Relaxed point defects in MgSnAl2O6 (R3)

Each is one defect in a periodic cell, named by the atoms that it adds and removes. Nearby atoms may have rearranged, and its site needn't be the most stable one. Unless it was free, the lattice is the bulk crystal's, which may come from another functional.

One O vacancy (Al16Mg8O47Sn8), relaxed in r2SCAN:
79
Lattice="5.0173 8.6902 0 5.0173 -8.6902 0 0 5.7935 -8.9637" pbc="T T T"
Sn 4.986 -0.002 -8.727
Sn 2.51 4.358 -8.709
Sn 5.008 8.689 -8.724
Sn 7.675 4.053 -8.408
O 6.097 -1.436 -7.861
O 3.205 -0.231 -7.857
O 5.71 1.655 -7.854
O 3.554 2.887 -7.859
O 0.652 4.107 -7.871
O 5.685 4.115 -7.862
O 3.208 6.02 -7.852
O 8.2 5.986 -7.856
O 3.212 8.489 -7.86
O 5.584 10.424 -7.854
O 6.084 7.26 -7.846
Mg 4.993 -2.877 -7.073
Mg 2.478 1.43 -7.073
Mg 5.029 5.786 -7.074
Mg 7.481 1.409 -7.01
Al 4.99 2.903 -6.499
Al 2.505 7.235 -6.482
Al 7.521 7.234 -6.501
Al 5.116 11.603 -6.392
O 4.202 -1.484 -5.608
O 6.707 0.033 -5.604
O 4.138 1.441 -5.608
O 1.735 2.871 -5.605
O 6.709 2.861 -5.611
O 4.188 4.385 -5.601
O 9.21 4.353 -5.63
O 1.627 5.777 -5.623
O 6.648 5.783 -5.608
O 4.201 7.221 -5.616
O 6.695 8.747 -5.628
O 4.13 10.174 -5.635
Al 5.017 -0.002 -4.733
Al 7.518 4.344 -4.737
Al 2.523 4.361 -4.723
Al 5.019 8.691 -4.748
Sn 5.031 -2.885 -4.235
Sn 2.526 1.443 -4.227
Sn 7.519 1.437 -4.211
Sn 5.007 5.807 -4.236
O 6.096 -4.358 -3.403
O 3.233 -3.129 -3.392
O 5.736 -1.23 -3.377
O 3.602 -0.001 -3.375
O 8.62 -0.005 -3.386
O 0.714 1.237 -3.395
O 5.718 1.24 -3.385
O 3.214 3.118 -3.365
O 8.23 3.107 -3.374
O 6.099 4.357 -3.369
O 3.21 5.59 -3.373
O 5.753 7.466 -3.402
Mg 5.018 -5.8 -2.569
Mg 2.529 -1.455 -2.581
Mg 5.015 2.898 -2.575
Mg 7.518 -1.435 -2.43
Al 5.045 -0.003 -1.977
Al 7.541 4.323 -2.005
Al 2.48 4.358 -2.001
Al 5.019 8.683 -2.009
O 4.204 7.221 -1.174
O 4.2 -4.376 -1.13
O 6.679 -2.895 -1.144
O 4.125 -1.45 -1.128
O 1.696 -0.033 -1.122
O 6.685 -0.045 -1.129
O 4.18 1.498 -1.127
O 9.206 1.468 -1.13
O 1.62 2.887 -1.133
O 6.639 2.898 -1.112
O 4.178 4.353 -1.095
O 6.746 5.821 -1.14
Al 5.091 5.822 -0.388
Al 5.037 -2.872 -0.276
Al 7.502 1.336 -0.263
Al 2.493 1.46 -0.265
